Relaxed surfaces of RuCdGd2 (Fm-3m)

Miller indices refer to the conventional cell with roughly a = 7.2 Å. A slab's termination, or an adsorbate's site, needn't be the most stable one. Unless it was free, the lattice is the bulk crystal's, which may come from another functional.

A (111) slab (6 Cd, 12 Gd and 6 Ru atoms, net moment 86.1 μB), relaxed in RPBE with the first 12 atoms held:
24
Lattice="5.1416 0 0 0 8.9055 0 0 0 26.9248" pbc="T T F"
Cd 1.322 1.103 6.599
Cd 1.257 5.571 6.61
Gd 4.152 3.305 7.285
Gd 3.578 7.77 7.272
Ru 5.071 0.043 8.869
Ru 2.64 4.483 8.867
Gd 2.503 1.48 9.645
Gd 0.065 5.934 9.647
Cd 0 2.969 10.638
Cd 2.571 7.421 10.638
Gd 0 0 11.688
Gd 2.571 4.453 11.688
Ru 2.555 1.468 12.698
Ru 0 5.908 12.763
Gd 0.021 2.999 13.767
Gd 2.544 7.386 13.773
Cd 5.02 8.855 14.86
Cd 2.676 4.478 14.954
Gd 2.447 1.457 15.808
Gd 0.102 5.964 16.087
Ru 2.905 7.62 16.663
Ru 4.905 2.977 16.754
Gd 4.811 0.227 17.98
Gd 2.867 4.07 18.08

A (111) slab (6 Cd, 12 Gd and 6 Ru atoms, net moment 86.4 μB), relaxed in RPBE with the first 12 atoms held:
24
Lattice="5.1416 0 0 0 8.9055 0 0 0 26.9248" pbc="T T F"
Gd 4.821 0.194 6.427
Gd 2.873 4.133 6.352
Ru 4.908 2.99 7.661
Ru 2.907 7.605 7.744
Gd 0.104 5.962 8.355
Gd 2.459 1.473 8.579
Cd 2.666 4.485 9.489
Cd 5.044 8.862 9.545
Gd 0 2.969 10.638
Gd 2.571 7.421 10.638
Ru 2.571 1.484 11.688
Ru 0 5.937 11.688
Gd 2.56 4.468 12.641
Gd 0.018 8.896 12.663
Cd 5.09 2.98 14.076
Cd 2.629 7.434 14.125
Gd 2.518 1.498 14.73
Gd 0.058 5.94 14.735
Ru 5.085 0.017 15.484
Ru 2.642 4.457 15.481
Gd 4.036 3.454 17.256
Gd 3.729 7.925 17.291
Cd 1.304 1.248 17.716
Cd 1.313 5.711 17.707

A (111) slab with H added as an adsorbate (12 Cd, 24 Gd, 1 H and 12 Ru atoms, net moment 172.3 μB), relaxed in RPBE with the first 24 atoms held:
49
Lattice="5.1416 8.9055 0 -5.1416 8.9055 0 0 0 26.9248" pbc="T T F"
Cd 1.257 5.571 6.61
Cd -3.819 10.008 6.599
Cd 1.322 10.008 6.599
Cd 1.257 14.476 6.61
Gd -0.99 3.305 7.285
Gd -1.563 7.77 7.272
Gd 3.578 7.77 7.272
Gd -0.99 12.211 7.285
Ru -2.501 4.483 8.867
Ru -0.071 8.949 8.869
Ru 5.071 8.949 8.869
Ru -2.501 13.388 8.867
Gd 0.065 5.934 9.647
Gd -2.639 10.386 9.645
Gd 2.503 10.386 9.645
Gd 0.065 14.84 9.647
Cd 0 2.969 10.638
Cd -2.571 7.421 10.638
Cd 2.571 7.421 10.638
Cd 0 11.874 10.638
Gd 0 0 11.688
Gd -2.571 4.453 11.688
Gd 2.571 4.453 11.688
Gd 0 8.906 11.688
Ru -2.597 10.358 12.606
Ru 2.557 10.384 12.739
Ru 0.002 14.818 12.726
Ru -0.005 5.921 12.77
Gd -0.051 3.004 13.737
Gd -2.602 7.314 13.756
Gd 2.546 7.433 13.768
Gd 0.079 11.911 13.776
Cd 5.023 8.777 14.872
Cd -0.13 8.911 14.914
Cd -2.441 13.428 14.947
Cd -2.472 4.446 15.099
Gd -2.728 10.39 15.568
Gd 0.139 6.02 15.981
Gd 2.487 10.309 16.036
Gd 0.071 14.81 16.255
Ru 3.02 7.586 16.623
Ru -0.056 3.035 16.729
Ru -0.478 11.726 16.686
Ru -2.475 7.565 16.765
H -3.655 7.004 17.93
Gd 0.095 0.182 17.964
Gd -0.728 9.128 18.025
Gd -2.646 12.743 18.044
Gd -1.822 4.268 18.223

A (111) slab (12 Cd, 24 Gd and 12 Ru atoms, net moment 172.4 μB), relaxed in RPBE with the first 24 atoms held:
48
Lattice="5.1416 8.9055 0 -5.1416 8.9055 0 0 0 26.9248" pbc="T T F"
Cd 1.257 5.571 6.61
Cd -3.819 10.008 6.599
Cd 1.322 10.008 6.599
Cd 1.257 14.476 6.61
Gd -0.99 3.305 7.285
Gd -1.563 7.77 7.272
Gd 3.578 7.77 7.272
Gd -0.99 12.211 7.285
Ru -2.501 4.483 8.867
Ru -0.071 8.949 8.869
Ru 5.071 8.949 8.869
Ru -2.501 13.388 8.867
Gd 0.065 5.934 9.647
Gd -2.639 10.386 9.645
Gd 2.503 10.386 9.645
Gd 0.065 14.84 9.647
Cd 0 2.969 10.638
Cd -2.571 7.421 10.638
Cd 2.571 7.421 10.638
Cd 0 11.874 10.638
Gd 0 0 11.688
Gd -2.571 4.453 11.688
Gd 2.571 4.453 11.688
Gd 0 8.906 11.688
Ru 2.553 10.377 12.622
Ru 0.015 5.919 12.747
Ru 0.008 14.818 12.746
Ru -2.588 10.356 12.751
Gd 0.09 3.012 13.777
Gd -2.571 7.419 13.773
Gd 2.549 7.355 13.763
Gd -0.055 11.889 13.761
Cd 0.008 0.081 14.893
Cd -2.465 4.424 14.897
Cd -0.153 8.819 14.876
Cd -2.474 13.41 15.054
Gd 2.442 10.316 15.603
Gd 0.173 14.928 15.875
Gd 0.019 5.897 16.18
Gd -2.616 10.415 16.151
Ru -0.492 2.699 16.659
Ru 2.701 7.347 16.724
Ru -2.08 7.711 16.715
Ru -0.009 12.001 16.728
Gd 0.08 8.994 17.976
Gd 4.477 9.011 18.013
Gd 2.378 12.72 18.017
Gd -1.943 13.665 18.155

A (111) slab (12 Cd, 24 Gd and 12 Ru atoms, net moment 172.6 μB), relaxed in RPBE with the first 24 atoms held:
48
Lattice="5.1416 8.9055 0 -5.1416 8.9055 0 0 0 26.9248" pbc="T T F"
Cd 1.257 5.571 6.61
Cd -3.819 10.008 6.599
Cd 1.322 10.008 6.599
Cd 1.257 14.476 6.61
Gd -0.99 3.305 7.285
Gd -1.563 7.77 7.272
Gd 3.578 7.77 7.272
Gd -0.99 12.211 7.285
Ru -2.501 4.483 8.867
Ru -0.071 8.949 8.869
Ru 5.071 8.949 8.869
Ru -2.501 13.388 8.867
Gd 0.065 5.934 9.647
Gd -2.639 10.386 9.645
Gd 2.503 10.386 9.645
Gd 0.065 14.84 9.647
Cd 0 2.969 10.638
Cd -2.571 7.421 10.638
Cd 2.571 7.421 10.638
Cd 0 11.874 10.638
Gd 0 0 11.688
Gd -2.571 4.453 11.688
Gd 2.571 4.453 11.688
Gd 0 8.906 11.688
Ru 2.551 10.369 12.579
Ru 0.022 5.914 12.703
Ru -2.593 10.393 12.763
Ru -0.005 14.806 12.764
Gd -0.048 11.898 13.742
Gd 0.094 3.033 13.772
Gd 2.557 7.307 13.772
Gd -2.591 7.429 13.761
Cd -2.454 4.592 14.925
Cd -0.075 8.73 14.923
Cd 5.059 8.957 14.887
Cd -2.454 13.294 15.116
Gd 2.44 10.454 15.515
Gd 0.113 14.95 16.038
Gd -2.614 10.244 16.057
Gd 0.111 5.869 16.231
Ru -2.238 7.243 16.532
Ru -0.326 2.808 16.671
Ru 2.537 7.75 16.673
Ru -0.051 11.907 16.759
Gd 0.369 9.132 17.996
Gd 4.393 9.309 18.012
Gd 2.554 12.892 17.998
Gd -1.875 12.988 18.25

A (111) slab with CO added as an adsorbate (1 C, 12 Cd, 24 Gd, 1 O and 12 Ru atoms, net moment 172.4 μB), relaxed in RPBE with the first 24 atoms held:
50
Lattice="5.1416 8.9055 0 -5.1416 8.9055 0 0 0 26.9248" pbc="T T F"
Cd 1.257 5.571 6.61
Cd -3.819 10.008 6.599
Cd 1.322 10.008 6.599
Cd 1.257 14.476 6.61
Gd -0.99 3.305 7.285
Gd -1.563 7.77 7.272
Gd 3.578 7.77 7.272
Gd -0.99 12.211 7.285
Ru -2.501 4.483 8.867
Ru -0.071 8.949 8.869
Ru 5.071 8.949 8.869
Ru -2.501 13.388 8.867
Gd 0.065 5.934 9.647
Gd -2.639 10.386 9.645
Gd 2.503 10.386 9.645
Gd 0.065 14.84 9.647
Cd 0 2.969 10.638
Cd -2.571 7.421 10.638
Cd 2.571 7.421 10.638
Cd 0 11.874 10.638
Gd 0 0 11.688
Gd -2.571 4.453 11.688
Gd 2.571 4.453 11.688
Gd 0 8.906 11.688
Ru 0.023 5.926 12.744
Ru -2.59 10.349 12.67
Ru 2.556 10.383 12.743
Ru 0.025 14.828 12.747
Gd -2.566 7.318 13.724
Gd -0.035 3.006 13.762
Gd 2.57 7.441 13.778
Gd 0.042 11.91 13.76
Cd 2.567 4.636 14.869
Cd -5.013 8.86 14.916
Cd -0.119 8.854 14.923
Cd 2.57 13.271 15.065
Gd -2.567 10.586 15.693
Gd 2.576 10.218 15.85
Gd 0.034 14.873 16.15
Gd -0.043 5.96 16.162
Ru -0.049 2.889 16.718
Ru 2.562 6.928 16.691
Ru 0.062 11.794 16.711
Ru -2.576 7.743 16.897
Gd -4.82 9.439 18.045
Gd -0.31 9.416 18.042
Gd -2.57 13.27 17.986
Gd 2.54 12.726 18.191
C -2.608 6.75 18.42
O -2.633 5.955 19.377
